Relaxed structures: amorphous SiO2/HfO2 with an oxide layer of 75% Dy and 25% V

Each slab has the added oxide between SiO2 below and HfO2 above. Learned potentials melted, quenched and relaxed it. DFT then relaxed only its middle, for up to 12 steps.

A slab (Dy6Hf24O110Si24V2), relaxed in r2SCAN:
166
Lattice="10.5 0 0 0 10.5 0 0 0 30" pbc="T T F"
O 3.287 2.171 5.517
O 3.533 9.895 5.462
O 1.272 0.677 5.55
O 3.229 7.18 5.811
O 9.991 2.781 5.904
O 2.45 4.68 6.028
Si 2.821 0.724 6.065
O 5.011 3.895 6.205
O 9.232 0.253 6.254
Si 0.002 1.269 6.311
O 7.404 2.807 6.361
Si 3.462 3.5 6.424
Si 3.416 8.642 6.492
Si 2.376 6.126 6.722
Si 8.826 3.444 6.832
O 8.62 5.064 6.931
O 0.836 6.633 6.884
Si 6.089 3.212 7.209
O 1.993 8.897 7.288
O 4.726 8.61 7.425
O 7.237 9.408 7.379
O 6.768 6.92 7.625
Si 8.752 9.887 7.553
O 3.221 0.674 7.671
O 9.786 8.64 7.726
Si 0.744 7.982 7.815
O 0.48 1.343 7.871
O 5.498 1.942 8.031
O 3.233 3.182 8.024
Si 7.53 5.58 8.047
Si 6.188 8.374 8.043
O 3.021 6.167 8.237
O 6.457 4.384 8.26
O 9.069 2.975 8.374
Si 3.953 1.817 8.573
O 8.807 0.345 8.872
Si 9.789 1.639 8.931
O 1.126 7.591 9.364
O 8.178 5.664 9.561
Si 2.649 6.974 9.667
O 6.194 8.421 9.666
O 3.639 8.256 9.998
O 3.633 1.63 10.098
O 10.49 1.923 10.327
O 5.809 5.302 10.824
Si 5.012 8.685 10.765
Si 7.463 5.476 11.023
O 2.59 6.151 11.03
O 5.189 10.291 11.058
Si 4.411 1.159 11.425
O 5.291 2.469 11.839
Si 10.214 1.874 11.896
O 8.186 6.644 11.911
Si 5.718 4.072 12.002
O 7.402 4.121 12.028
O 8.668 1.371 12.076
O 5.173 7.878 12.183
O 1.643 8.795 12.442
O 3.248 0.699 12.454
O 0.015 3.337 12.494
Dy 10.446 7.339 12.536
O 0.656 0.764 12.586
O 9.08 9.095 12.899
Si 1.938 10.308 12.883
Dy 3.445 6.426 12.97
O 4.761 4.733 13.112
V 8.392 0.12 13.293
O 1.235 5.566 13.341
Dy 7.119 7.852 13.464
O 6.835 10.123 13.562
Si 0.672 4.11 13.75
O 9.382 6.973 14.448
O 1.682 3.097 14.528
O 2.203 10.382 14.508
O 9.036 0.793 14.711
O 9.931 4.37 14.829
O 2.521 7.769 14.925
O 6.372 6.869 15.192
Hf 2.361 1.56 15.575
Si 9.611 5.861 15.552
O 0.203 9.246 15.729
V 1.835 8.882 15.955
O 5.816 4.537 16.413
O 8.284 5.44 16.444
Si 6.67 5.947 16.447
O 3.808 2.594 16.531
O 3.302 5.25 16.544
Hf 9.416 0.171 16.602
O 0.801 1.536 16.711
O 0.301 5.824 16.671
O 8.023 9.328 16.875
Dy 10.22 3.448 16.975
Si 4.36 4.108 16.95
O 2.711 10.147 16.964
O 8.638 1.94 17.283
O 1.658 7.97 17.525
Hf 2 5.939 17.879
O 6.628 6.607 17.949
O 1.481 3.925 18.283
O 4.268 3.944 18.591
O 9.619 10.361 18.67
Dy 2.912 2.154 18.819
O 3.693 7.258 18.797
Hf 7.95 9.034 18.811
O 9.296 3.949 18.898
O 9.084 7.295 18.915
Hf 2.86 9.074 18.888
O 4.065 0.249 18.996
O 6.987 0.357 19
O 6.809 3.822 18.972
Hf 7.89 2.171 19.206
Hf 7.94 5.527 19.212
O 1.202 6.068 19.79
O 1.162 1.767 19.991
O 6.333 8.717 20.058
O 1.207 9.103 20.074
Dy 0.399 3.952 20.341
Hf 5.466 0.169 20.378
Hf 10.477 0.281 20.439
Hf 5.273 3.844 20.418
Hf 4.986 7.156 20.391
Hf 10.385 7.407 20.44
O 6.463 5.725 20.553
O 6.335 2.043 20.654
O 9.146 1.917 20.794
O 3.805 2.34 20.798
O 3.904 8.986 20.831
O 3.927 5.478 20.923
O 9.244 5.649 20.893
O 9.125 9.097 20.874
O 5.062 0.319 22.509
O 10.314 0.309 22.523
O 5.063 3.816 22.509
O 10.316 3.81 22.526
O 5.064 7.317 22.506
O 10.315 7.313 22.526
O 2.535 0.313 22.704
O 7.788 0.322 22.716
O 2.538 3.816 22.707
O 7.79 3.819 22.714
O 2.535 7.316 22.703
O 7.792 7.32 22.715
Hf 3.655 2.065 22.99
Hf 8.906 2.069 23.01
Hf 3.654 5.568 22.99
Hf 8.906 5.569 23.01
Hf 3.654 9.066 22.988
Hf 8.906 9.071 23.009
Hf 1.073 0.311 24.103
Hf 6.314 0.321 24.098
Hf 1.075 3.812 24.105
Hf 6.316 3.82 24.097
Hf 1.074 7.313 24.105
Hf 6.316 7.32 24.095
O 2.225 2.062 24.522
O 5.025 2.072 24.466
O 7.466 2.072 24.532
O 10.283 2.062 24.479
O 2.221 5.567 24.522
O 5.023 5.573 24.464
O 7.463 5.57 24.527
O 10.278 5.561 24.483
O 2.223 9.06 24.522
O 5.023 9.07 24.462
O 7.463 9.072 24.528
O 10.279 9.069 24.482

A slab (Dy6Hf24O110Si24V2), relaxed in r2SCAN:
166
Lattice="10.5 0 0 0 10.5 0 0 0 30" pbc="T T F"
O 6.418 1.572 5.493
O 6.151 4.342 5.519
O 4.098 6.416 5.494
O 1.29 6.825 5.538
O 9.166 7.465 5.638
O 8.534 3.008 5.666
O 7.341 9.453 5.8
O 0.769 2.7 6.065
Si 6.956 3.012 6.062
O 10.021 4.987 6.128
Si 5.498 5.743 6.126
O 6.619 6.899 6.07
O 4.811 10.078 6.058
Si 2.75 7.057 6.233
Si 6.309 0.128 6.252
Si 10.364 6.546 6.268
Si 7.791 7.989 6.353
O 2.642 0.963 6.523
Si 9.867 3.431 6.473
O 2.774 8.665 6.464
Si 3.431 10.082 6.887
Si 2.055 2.389 7.021
O 3.116 3.634 7.041
O 5.06 5.32 7.633
O 2.64 6.227 7.627
O 6.863 2.955 7.695
O 6.517 0.387 7.837
O 10.346 6.828 7.879
O 9.66 3.035 8.048
Si 3.524 4.917 7.986
O 8.091 8.083 7.96
O 3.594 10.123 8.493
O 1.585 2.335 8.579
Si 6.589 1.735 8.723
Si 9.029 7.041 8.799
O 8.13 5.674 8.973
O 5.209 2.132 9.495
O 7.936 1.645 9.623
Si 9.28 2.573 9.576
O 3.161 4.916 9.566
O 2.802 7.77 9.722
Si 2.935 9.379 9.823
Si 1.506 1.407 9.909
O 1.55 10.263 9.902
O 9.562 7.724 10.115
O 10.495 1.803 10.357
O 8.932 3.828 10.545
Si 7.905 5.074 10.494
Si 2.839 6.295 10.475
O 6.329 4.723 10.604
O 2.836 1.801 10.781
Si 4.435 2.083 10.922
O 3.72 9.56 11.235
O 1.537 6.149 11.374
O 4.216 6.204 11.378
O 5.303 0.962 11.723
Si 5.148 4.914 11.683
O 4.465 3.454 11.814
O 8.237 5.966 11.826
Dy 10.178 7.08 11.911
Si 4.697 10.112 12.386
O 8.454 8.443 12.62
O 5.59 8.948 13.009
O 5.702 5.293 13.17
Dy 6.837 7.237 13.377
O 3.897 0.33 13.652
O 0.073 8.709 13.849
Si 8.961 9.197 13.927
O 8.908 0.266 13.976
O 9.323 3.466 14.544
O 6.751 2.253 14.627
O 2.721 8.845 14.735
Dy 5.86 4.036 14.925
O 1.301 6.794 14.934
Si 1.193 8.387 14.992
O 8.013 8.527 15.106
Si 3.542 10.198 15.059
Hf 8.465 1.615 15.302
O 7.614 5.452 15.257
V 8.909 4.446 15.808
O 3.655 4.293 15.88
O 2.514 0.621 15.98
O 10.417 1.39 16.194
Hf 1.83 5.33 16.155
O 4.702 10.108 16.214
O 0.684 9.25 16.297
O 10.336 5.171 16.395
O 5.25 7.308 16.357
Si 0.973 0.33 16.651
Dy 6.641 9.091 16.715
O 7.644 0.597 16.903
O 8.27 3.259 16.908
O 5.618 3.142 17.191
V 4.087 3.71 17.54
O 2.428 6.612 17.505
O 1.889 4.24 17.845
Hf 3.629 0.306 18.014
Hf 4.377 7.103 18.017
O 1.481 0.517 18.191
O 3.383 2.381 18.32
Hf 7.447 2.023 18.451
O 3.558 8.864 18.512
O 5.523 0.858 18.668
O 4.558 5.005 18.66
O 6.169 7.968 18.762
O 9.411 1.476 18.968
Dy 1.009 2.629 19.156
O 10.329 4.583 19.216
Hf 1.506 5.791 19.357
O 0.84 7.796 19.446
O 7.668 3.698 19.645
O 3.344 0.373 20.103
O 3.21 6.652 20.193
O 7.284 1.197 20.431
O 2.36 4.163 20.382
O 8.305 9.217 20.445
O 8.282 6.552 20.545
Dy 2.581 8.802 20.516
Hf 6.687 7.884 20.634
Hf 5.194 0.951 20.663
Hf 9.054 4.544 20.678
Hf 9.849 7.912 20.745
Hf 9.161 0.723 20.758
Hf 4.201 4.727 20.782
O 10.241 2.637 21.171
O 5.125 2.913 21.176
O 0.275 9.751 21.245
O 0.254 6.121 21.282
O 5.583 6.244 21.259
O 5.549 9.533 21.26
O 4.103 0.986 22.885
O 9.352 0.986 22.887
O 4.103 4.488 22.885
O 9.352 4.487 22.887
O 4.103 7.986 22.884
O 9.353 7.984 22.886
O 1.38 0.983 23.087
O 6.631 0.985 23.083
O 1.38 4.483 23.085
O 6.631 4.484 23.082
O 1.381 7.984 23.084
O 6.631 7.986 23.081
Hf 0.268 2.732 23.373
Hf 5.519 2.736 23.368
Hf 0.268 6.233 23.372
Hf 5.519 6.235 23.367
Hf 0.27 9.731 23.372
Hf 5.52 9.736 23.369
Hf 2.856 0.983 24.472
Hf 8.105 0.984 24.472
Hf 2.856 4.482 24.472
Hf 8.105 4.484 24.472
Hf 2.857 7.982 24.471
Hf 8.104 7.984 24.471
O 4.151 2.735 24.84
O 9.401 2.736 24.846
O 4.152 6.235 24.843
O 9.402 6.235 24.846
O 4.153 9.735 24.841
O 9.402 9.734 24.844
O 1.71 2.733 24.9
O 6.96 2.736 24.895
O 1.712 6.233 24.897
O 6.96 6.236 24.894
O 1.711 9.732 24.897
O 6.96 9.736 24.894

A slab (Dy6Hf24O110Si24V2), relaxed in r2SCAN:
166
Lattice="10.5 0 0 0 10.5 0 0 0 29" pbc="T T F"
O 2.559 4.74 5.124
O 4.433 6.752 5.138
O 5.259 4.156 5.194
O 10.474 4.151 5.461
Si 4.066 5.213 5.572
O 2.59 8.597 5.571
O 5.133 9.379 5.634
O 5.955 1.586 5.679
O 10.284 9.016 5.849
O 7.864 3.404 5.872
Si 4.122 8.143 5.977
Si 6.244 3.152 6.058
Si 1.242 4.993 6.076
O 0.971 6.608 6.107
O 7.634 10.082 6.135
Si 6.064 0.06 6.292
Si 1.165 8.214 6.279
Si 9.262 3.897 6.536
Si 8.955 9.348 6.775
O 3.843 5.244 7.171
O 9.126 5.378 7.178
O 8.441 7.936 7.348
O 5.896 3.523 7.604
O 1.379 4.453 7.628
O 4.256 7.725 7.575
O 5.434 0.229 7.792
O 9.848 2.943 7.751
O 1.408 8.662 7.812
O 6.817 6.023 7.952
Si 8.358 6.497 8.028
O 9.446 10.3 7.989
Si 3.867 6.323 8.365
Si 0.545 3.571 8.725
Si 6.134 4.733 8.666
O 2.567 6.824 9.148
Si 2.184 8.412 9.18
O 4.827 5.482 9.344
Si 5.883 0.19 9.437
O 7.472 0.528 9.439
O 1.309 2.419 9.536
O 8.765 6.495 9.538
Si 8.969 10.449 9.522
O 3.346 9.516 9.606
O 6.725 3.884 9.919
O 0.205 4.661 9.934
O 5.195 1.541 10.084
O 9.034 9.021 10.247
O 9.908 0.918 10.365
O 5.855 9.353 10.491
O 1.365 8.726 10.558
Si 5.813 2.863 10.842
Si 8.909 7.522 10.765
Si 0.762 1.621 10.858
Si 2.579 9.727 11.091
Si 0.613 5.55 11.249
O 1.986 0.695 11.308
O 2.274 5.618 11.332
O 4.926 6.939 11.416
O 10.266 6.938 11.412
O 4.634 3.838 11.451
O 7.52 7.462 11.594
Si 6.023 8.17 11.67
V 3.976 5.475 11.806
O 6.79 2.287 11.986
O 0.359 2.452 12.165
O 3.368 9.275 12.377
O 0.184 4.931 12.662
O 5.939 8.53 13.249
Si 0.528 3.527 13.355
O 3.918 5.483 13.407
V 6.894 1.598 13.604
O 8.382 0.654 13.703
O 5.537 0.698 13.961
O 2.011 3.492 13.994
Hf 4.143 9.405 14.259
O 6.972 2.923 14.598
O 10.01 3.403 14.605
O 9.02 8.944 15.036
Si 9.146 0.076 15.06
O 3.105 7.828 15.135
O 2.921 0.066 15.235
O 0.25 0.342 15.156
Dy 7.157 7.863 15.224
Dy 2.828 5.138 15.541
Dy 1.842 1.924 15.596
Dy 1.146 8.793 15.775
O 5.334 8.993 15.835
O 5.006 6.067 15.87
Dy 6.062 4.183 16.138
O 8.178 5.943 16.089
O 0.866 6.386 16.06
O 4.059 3.183 16.202
Hf 10.028 4.645 16.211
O 8.351 0.738 16.275
O 1.308 3.86 16.673
Hf 4.428 7.599 16.996
O 9.211 3.317 17.536
O 6.648 7.881 17.521
O 2.544 8.518 17.605
O 2.293 1.169 17.747
Dy 4.596 1.449 17.694
O 6.461 2.683 17.744
O 10.329 8.384 17.662
O 2.991 5.848 17.859
O 6.4 0.151 18.013
Hf 8.079 1.433 18.114
O 6.416 5.232 18.067
O 9.908 5.67 18.155
Hf 7.962 6.48 18.164
Hf 1.147 6.784 18.238
O 10.143 0.74 18.331
Si 1.09 1.331 18.807
O 4.649 8.113 19.08
O 4.395 2.921 19.267
Hf 6.446 9.222 19.323
O 1.026 2.816 19.429
Hf 9.752 4.011 19.447
Hf 3.031 4.399 19.42
Hf 9.916 9.307 19.406
Hf 6.299 3.892 19.505
O 8.258 8.08 19.472
Hf 2.989 9.193 19.532
O 4.498 0.058 19.842
O 8.175 0.058 19.839
O 8.123 2.79 19.764
O 1.179 8.101 19.813
O 1.353 0.158 19.934
O 8.114 5.331 19.936
O 1.21 5.366 19.87
O 4.659 5.314 20.021
O 2.904 4.179 21.578
O 6.405 4.179 21.578
O 9.906 4.179 21.576
O 2.906 9.428 21.579
O 6.404 9.428 21.579
O 9.907 9.428 21.58
O 2.905 1.453 21.771
O 6.405 1.454 21.773
O 9.903 1.454 21.771
O 2.904 6.705 21.77
O 6.405 6.705 21.773
O 9.905 6.704 21.771
Hf 1.153 0.339 22.061
Hf 4.654 0.339 22.062
Hf 8.154 0.339 22.062
Hf 1.154 5.589 22.06
Hf 4.654 5.59 22.06
Hf 8.154 5.59 22.06
Hf 2.905 2.925 23.16
Hf 6.405 2.925 23.161
Hf 9.905 2.926 23.161
Hf 2.905 8.175 23.162
Hf 6.406 8.175 23.163
Hf 9.906 8.175 23.163
O 1.154 4.22 23.534
O 4.654 4.219 23.534
O 8.157 4.219 23.534
O 1.156 9.47 23.536
O 4.655 9.469 23.537
O 8.155 9.468 23.536
O 1.154 1.778 23.584
O 4.655 1.778 23.587
O 8.154 1.777 23.589
O 1.155 7.027 23.585
O 4.654 7.027 23.586
O 8.155 7.027 23.588

A slab (Dy6Hf24O110Si24V2), relaxed in r2SCAN:
166
Lattice="10.5 0 0 0 10.5 0 0 0 29" pbc="T T F"
O 8.712 0.802 5.037
O 3.571 0.845 5.204
O 0.924 1.578 5.152
O 3.072 6.178 5.193
O 9.361 3.34 5.279
O 2.744 3.464 5.293
O 6.132 10.405 5.435
O 8.337 8.736 5.479
Si 9.87 1.815 5.617
O 0.664 5.128 5.601
Si 2.43 1.911 5.721
O 8.807 6.131 5.689
O 4.128 8.732 5.663
Si 2.249 4.91 5.841
Si 7.721 10.218 5.781
Si 9.651 4.77 6.023
Si 4.583 10.281 5.962
Si 3.612 7.319 6.249
Si 8.448 7.494 6.519
O 4.711 6.505 7.128
O 9.931 1.533 7.221
O 7.008 7.413 7.213
O 2.51 1.845 7.348
O 2.352 7.602 7.259
O 7.852 10.403 7.393
O 2.392 4.998 7.466
O 4.439 0.126 7.565
O 9.295 4.494 7.596
O 9.434 7.773 7.797
O 7.606 2.42 7.889
O 6.715 4.896 7.977
Si 6.062 6.389 7.988
Si 8.604 1.15 8.074
Si 7.96 3.932 8.348
Si 2.115 6.365 8.298
Si 3.667 1.329 8.367
O 4.771 2.489 8.743
O 0.678 6.386 8.993
Si 9.835 7.197 9.239
O 5.847 7.133 9.43
O 8.927 0.68 9.544
O 3.108 6.034 9.552
O 2.739 0.921 9.717
O 8.254 3.801 9.922
O 8.703 6.273 9.939
O 10.068 8.362 10.345
O 2.172 3.456 10.356
Dy 5.872 3.104 10.567
Si 5.885 8.237 10.626
O 5.231 9.742 10.625
Si 2.879 4.88 10.703
Si 1.909 1.911 10.831
O 0.267 1.793 10.888
O 7.457 8.752 10.902
Si 9.298 1.171 11.047
Si 8.363 5.074 10.993
O 4.329 4.525 11.314
O 6.87 5.079 11.517
Si 8.994 8.733 11.483
O 7.957 1.852 11.618
O 1.954 5.652 11.772
O 5.21 7.627 11.942
O 9.264 10.265 11.95
Dy 3.406 9.89 11.962
O 9.491 4.901 12.105
O 2.461 1.302 12.198
O 5.387 1.887 12.206
Dy 6.697 0.114 12.333
O 2.151 8.245 12.592
O 8.908 7.825 12.795
Dy 5.273 5.737 12.926
Si 2.028 6.712 12.99
Si 10.251 4.874 13.545
O 4.759 10.431 13.623
O 0.594 3.575 13.791
O 0.611 6.314 13.764
O 3.283 6.213 13.944
O 6.176 3.827 14.077
Hf 4.972 2.105 14.21
O 7.011 6.616 14.185
Si 8.021 7.91 14.19
O 7.062 9.231 14.17
O 9.241 5.128 14.83
O 3.534 3.138 14.853
Hf 7.158 4.888 15.343
O 9.053 7.865 15.405
O 6.305 1.211 15.476
O 3.829 8.442 15.515
Hf 5.379 9.707 15.467
Dy 1.588 3.121 15.648
O 0.88 0.988 15.896
Hf 3.213 6.553 16.022
Hf 10.452 6.55 16.025
O 1.606 5.258 16.138
O 3.973 0.545 16.2
O 5.48 5.528 16.248
O 1.513 7.742 16.305
Dy 2.148 9.804 16.519
O 8.785 0.798 16.698
O 7.847 3.682 16.758
Si 10.291 1.14 17.119
O 5.857 8.56 17.15
Hf 7.217 1.779 17.379
O 10.429 2.752 17.51
O 9.608 6.158 17.741
O 5.452 2.978 17.812
O 3.728 6.2 17.921
Hf 4.145 1.349 18.141
O 2.68 2.749 18.112
O 0.299 10.452 18.135
Hf 5.469 4.936 18.265
O 6.011 0.363 18.435
Hf 9.049 4.005 18.504
O 2.858 10.327 18.507
O 7.296 5.446 18.805
V 5.985 9.059 18.777
O 8.149 2.392 19.013
O 7.431 8.402 19.284
O 1.976 8.04 19.454
Hf 8.818 6.922 19.554
Hf 2.781 6.275 19.695
O 1.799 4.522 19.794
O 4.812 8.477 19.828
Hf 1.272 9.838 19.781
V 2.399 2.852 19.881
O 4.497 5.113 20.034
O 1.288 1.61 20.131
O 3.99 1.83 20.067
O 9.649 5.111 20.069
O 10.01 8.479 20.068
O 3.144 3.252 21.689
O 8.399 3.27 21.688
O 3.15 6.741 21.695
O 8.402 6.769 21.687
O 3.143 10.264 21.698
O 8.396 10.258 21.696
O 0.421 3.263 21.89
O 5.673 3.261 21.876
O 0.428 6.764 21.887
O 5.674 6.757 21.878
O 0.422 10.26 21.903
O 5.668 10.262 21.892
Hf 4.552 1.512 22.178
Hf 9.809 1.513 22.181
Hf 4.553 5.007 22.172
Hf 9.809 5.015 22.174
Hf 4.56 8.506 22.176
Hf 9.809 8.51 22.185
Hf 1.893 3.259 23.277
Hf 7.137 3.265 23.269
Hf 1.892 6.755 23.279
Hf 7.142 6.76 23.269
Hf 1.893 10.259 23.286
Hf 7.14 10.262 23.277
O 8.429 1.519 23.643
O 3.182 4.998 23.649
O 8.429 5.019 23.639
O 3.184 8.502 23.643
O 0.742 1.513 23.711
O 3.183 1.512 23.654
O 5.99 1.518 23.701
O 0.739 5.013 23.706
O 5.988 5.011 23.698
O 0.744 8.505 23.716
O 5.993 8.508 23.7
O 8.432 8.511 23.652

A slab (Dy6Hf24O110Si24V2), relaxed in r2SCAN:
166
Lattice="10.5 0 0 0 10.5 0 0 0 29" pbc="T T F"
O 4.519 5.859 5.045
O 4.384 8.617 5.146
O 6.736 7.377 5.184
O 4.951 3.143 5.379
O 8.844 5.83 5.522
O 5.227 0.574 5.581
Si 5.155 7.275 5.568
O 8.979 3.137 5.721
O 2.621 10.382 5.833
O 0.638 4.596 5.978
Si 4.517 4.554 6.036
Si 8.043 7.101 6.119
Si 4.161 9.939 6.053
O 8.569 0.456 6.227
Si 9.541 4.578 6.237
O 9.036 8.365 6.181
O 1.422 2.11 6.288
Si 5.426 1.963 6.396
Si 8.461 1.982 6.743
O 3.075 4.313 6.729
Si 1.624 3.633 6.843
Si 1.598 0.597 6.869
O 6.899 2.22 6.962
Si 9.264 9.726 7.017
O 5.689 4.797 7.143
O 0.322 10.137 7.062
O 5.017 7.252 7.194
O 7.51 6.721 7.616
O 4.37 9.854 7.692
O 4.508 1.939 7.75
O 9.303 4.631 7.871
Si 6.006 6.187 7.915
O 9.339 2.092 8.124
O 2.257 0.732 8.348
O 1.1 3.578 8.396
Si 3.866 0.668 8.534
O 8.564 9.489 8.484
Si 10.008 3.449 8.756
O 5.684 5.874 9.418
O 6.547 0.024 9.641
Si 7.869 9.656 9.971
O 4.12 0.76 10.086
O 10.111 3.686 10.341
Dy 0.578 10.448 10.326
O 4.814 8.858 10.712
Si 5.331 10.435 10.743
Si 5.782 5.023 10.815
O 7.234 4.313 10.918
O 7.313 8.363 10.873
O 1.302 8.623 10.924
O 8.928 10.376 10.922
O 4.579 4.058 11.178
O 0.807 6.095 11.194
O 1.889 0.979 11.509
Si 5.855 7.91 11.52
Si 0.23 4.616 11.623
O 5.792 6.352 11.765
Si 1.27 7.426 11.998
O 5.828 0.439 12.141
Si 8.001 3.984 12.343
O 1.434 3.955 12.433
O 9.358 4.889 12.443
O 8.355 2.449 12.493
O 2.756 7.247 12.803
Dy 3.451 3.445 12.899
Si 1.888 0.423 13.01
Dy 7.757 0.529 13.062
O 5.345 8.296 13.09
O 0.254 7.745 13.229
O 3.025 9.776 13.309
O 0.363 10.331 13.254
O 6.983 4.558 13.481
Si 3.724 8.347 13.574
O 2.312 1.679 13.933
O 8.569 9.156 13.944
O 4.449 5.139 14.139
Si 10.176 9.024 14.075
O 5.331 2.724 14.395
Si 5.809 4.303 14.561
O 6.288 10.1 14.924
O 8.404 6.683 14.96
Dy 6.612 8.027 15.025
O 9.244 3.921 15.097
O 3.917 7.943 15.149
O 7.811 1.625 15.167
Dy 2.729 5.958 15.525
O 0.546 5.98 15.594
O 0.198 9.108 15.583
O 0.129 1.676 15.664
V 9.412 5.597 15.692
Hf 5.71 1.238 15.779
O 3.075 3.672 15.828
O 3.835 0.685 15.943
V 9.132 2.39 15.88
Hf 2.163 1.803 15.984
O 6.372 4.682 16.031
O 8.866 5.417 17.321
O 6.053 7.981 17.323
O 1.809 0.237 17.35
Dy 3.74 9.443 17.421
O 8.996 0.191 17.506
O 5.541 2.648 17.503
O 8.715 2.811 17.513
O 1.925 8.12 17.53
O 5.861 0.115 17.563
Hf 0.227 9.354 17.618
O 2.906 5.668 17.68
O 9.04 8.1 17.695
O 2.083 2.707 17.829
Hf 3.766 3.861 17.824
Hf 7.099 4.25 17.972
Hf 7.483 9.47 18.108
O 5.278 5.114 18.475
O 0.424 5.625 19.112
Hf 9.274 6.655 19.139
Hf 1.955 6.864 19.1
Hf 5.731 6.93 19.137
O 3.786 0.334 19.172
Hf 5.555 1.414 19.229
Hf 9.143 1.534 19.206
O 0.229 0.201 19.306
Hf 1.906 1.347 19.258
O 7.468 5.697 19.333
O 3.912 7.853 19.468
O 7.374 0.369 19.562
O 3.914 2.904 19.649
O 7.244 2.919 19.584
O 0.334 8.136 19.583
O 0.262 2.683 19.717
O 7.292 8.198 19.673
O 2.093 1.685 21.302
O 5.585 1.683 21.303
O 9.08 1.683 21.304
O 2.09 6.942 21.277
O 5.583 6.937 21.281
O 9.081 6.938 21.278
O 2.09 4.212 21.487
O 5.585 4.21 21.497
O 9.086 4.209 21.493
O 2.092 9.469 21.475
O 5.594 9.466 21.478
O 9.09 9.467 21.476
Hf 0.338 3.097 21.785
Hf 3.837 3.094 21.789
Hf 7.335 3.096 21.79
Hf 3.841 8.349 21.757
Hf 7.34 8.348 21.76
Hf 0.34 8.352 21.756
Hf 2.093 0.428 22.879
Hf 5.592 0.428 22.882
Hf 9.09 0.427 22.881
Hf 2.089 5.69 22.866
Hf 5.585 5.69 22.873
Hf 9.087 5.69 22.868
O 0.337 6.982 23.227
O 3.835 6.982 23.235
O 7.335 6.982 23.236
O 0.339 1.723 23.255
O 3.839 1.722 23.264
O 7.335 1.724 23.265
O 0.339 4.542 23.302
O 3.834 4.54 23.309
O 7.337 4.542 23.308
O 0.342 9.78 23.294
O 3.843 9.778 23.294
O 7.344 9.779 23.299
